Relaxed crystal structures

Rb4V2O7 (C2/m), relaxed in r2SCAN+U:
{"group": "C2/m", "cell": {"a": 10.642, "b": 6.44, "c": 7.5, "beta": 103.23}, "sites": [["Rb", "2a", 0, 0, 0], ["Rb", "2c", 0, 0, 0.5], ["Rb", "4i", 0.3256, 0, 0.2989], ["V", "4i", 0.3657, 0, 0.8006], ["O", "2b", 0, 0.5, 0], ["O", "4i", 0.2216, 0, 0.8574], ["O", "8j", 0.118, 0.2862, 0.3216]]}

HfTiO4 (P2/c), no spin, relaxed in r2SCAN+U:
{"group": "P2/c", "cell": {"a": 4.767, "b": 5.544, "c": 5.05, "beta": 92.8}, "sites": [["Hf", "2f", 0.5, 0.6942, 0.25], ["Ti", "2e", 0, 0.1734, 0.25], ["O", "4g", 0.2222, 0.8987, 0.444], ["O", "4g", 0.266, 0.389, 0.4059]]}
